Relaxed surfaces of AgCd2InSe4 (I-42m)

Miller indices refer to the conventional cell with roughly a = 6.2 Å, c = 12.2 Å. A slab's termination, or an adsorbate's site, needn't be the most stable one. Unless it was free, the lattice is the bulk crystal's, which may come from another functional.

A (110) slab (3 Ag, 6 Cd, 3 In and 12 Se atoms), relaxed in r2SCAN with the first 8 atoms held:
24
Lattice="7.4293 0 0 -2.3411 7.0509 0 0 0 25.3022" pbc="T T F"
Se 6.226 0.868 11.548
Cd 3.715 0 11.581
Cd -1.171 3.525 11.581
Se 1.341 4.394 11.614
Ag 0 0 13.755
Se 2.495 0.921 13.755
In 2.544 3.525 13.755
Se 5 4.393 13.755
Se 1.373 4.37 6.799
Se 6.29 0.822 7.261
Cd -0.749 3.383 7.8
Cd 1.641 6.695 7.8
Ag 2.256 3.733 9.161
Se 2.447 0.975 9.449
Se 4.934 4.422 9.449
In -2.307 7.026 9.407
Se 6.178 0.903 15.924
Se 1.297 4.425 15.85
Cd 3.66 0.043 16.007
Cd 6.201 3.564 16.007
Ag 2.933 3.245 17.516
In -1.994 6.8 17.546
Se 2.528 0.798 18.265
Se 5.128 4.4 18.265

A (101) slab (6 Ag, 12 Cd, 6 In and 24 Se atoms), relaxed in r2SCAN:
48
Lattice="6.1484 0 0 0 13.5269 0 0 0 30.8297" pbc="T T F"
Se 4.796 4.792 7.713
Se 1.758 11.364 7.789
Ag 0.01 13.008 8.317
Cd 3.282 3.353 9.053
Se 1.629 7.326 9.103
Cd 0.378 9.584 9.127
Se 4.34 0.798 9.338
In 6.073 5.487 9.779
In 3.003 12.158 9.923
Se 4.492 10.117 10.648
Se 1.344 3.416 10.702
Cd 6.09 1.231 11.326
Cd 3.01 7.929 11.26
Se 4.658 5.996 11.937
Se 1.507 12.731 11.986
Ag 3.054 4.003 12.65
Ag 6.092 10.682 12.69
Se 4.597 1.958 13.41
Se 1.55 8.685 13.363
Cd 6.137 6.643 14.037
Cd 3.042 13.433 14.053
Se 4.544 11.35 14.742
Se 1.504 4.58 14.754
In 6.123 2.587 15.432
In 3.049 9.32 15.397
Se 1.47 0.557 16.088
Se 4.578 7.326 16.076
Cd 3.062 5.263 16.792
Cd 6.117 12 16.777
Se 1.523 9.949 17.419
Se 4.624 3.221 17.467
Ag 3.018 1.224 18.14
Ag 6.128 7.903 18.18
Se 4.581 12.703 18.844
Se 1.584 5.91 18.893
Cd 3.016 10.675 19.504
Cd 6.085 3.977 19.569
Se 4.418 8.49 20.127
Se 1.418 1.79 20.181
In 6.077 13.275 20.907
In 2.999 6.42 21.051
Se 1.265 11.108 21.492
Cd 3.452 2.322 21.703
Se 4.704 4.581 21.727
Cd 0.208 8.554 21.776
Ag 3.084 12.425 22.513
Se 4.832 0.543 23.04
Se 1.722 7.115 23.117

A (102) slab (5 Ag, 10 Cd, 5 In and 20 Se atoms), relaxed in r2SCAN:
40
Lattice="6.1484 0 0 0 17.2158 0 0 0 23.0711" pbc="T T F"
Se 4.71 8.619 6.92
Se 4.5 12.868 6.899
Se 4.696 4.103 7.103
Se 4.574 17.022 7.257
Ag 3.622 6.424 7.64
Cd 3.391 10.628 7.738
Cd 3.385 2.058 7.922
In 3.394 14.858 7.938
Se 1.445 6.364 9.178
Cd 5.978 8.512 9.177
Ag 5.736 12.764 9.215
In 6.058 4.273 9.266
Se 1.39 10.722 9.412
Cd 6.121 17.071 9.436
Se 1.373 2.085 9.527
Se 1.416 14.831 9.538
Cd 2.961 6.396 11.313
Se 4.578 4.26 11.449
Ag 3.168 2.021 11.536
Se 4.506 8.554 11.481
In 2.891 10.628 11.536
Se 4.506 12.703 11.59
Se 4.578 16.997 11.622
Cd 2.961 14.861 11.758
Se 1.373 1.956 13.545
Se 1.416 6.425 13.533
Cd 6.121 4.186 13.635
Se 1.39 10.534 13.659
In 6.058 16.984 13.805
Ag 5.736 8.493 13.856
Cd 5.978 12.745 13.895
Se 1.445 14.893 13.893
Cd 3.385 1.983 15.149
In 3.394 6.399 15.134
Cd 3.391 10.629 15.334
Ag 3.622 14.833 15.431
Se 4.574 4.235 15.814
Se 4.696 17.154 15.968
Se 4.5 8.389 16.172
Se 4.71 12.638 16.151

A (001) slab (3 Ag, 6 Cd, 3 In and 12 Se atoms), relaxed in r2SCAN:
24
Lattice="6.1484 0 0 0 6.1484 0 0 0 32.4733" pbc="T T F"
Cd 0 3.074 8.59
Se 1.831 1.433 8.657
Se 4.317 4.715 8.657
Ag 0 0 10.002
In 3.074 3.074 10.28
Se 4.648 1.548 11.692
Se 1.501 4.6 11.692
Cd 3.074 0 13.186
Cd 0 3.074 13.266
Se 1.529 1.503 14.755
Se 4.619 4.645 14.755
In 0 0 16.237
Ag 3.074 3.074 16.237
Se 4.619 1.503 17.719
Se 1.529 4.645 17.719
Cd 0 3.074 19.207
Cd 3.074 0 19.288
Se 1.501 1.548 20.782
Se 4.648 4.6 20.782
In 3.074 3.074 22.193
Ag 0 0 22.471
Se 4.317 1.433 23.816
Se 1.831 4.715 23.816
Cd 0 3.074 23.883
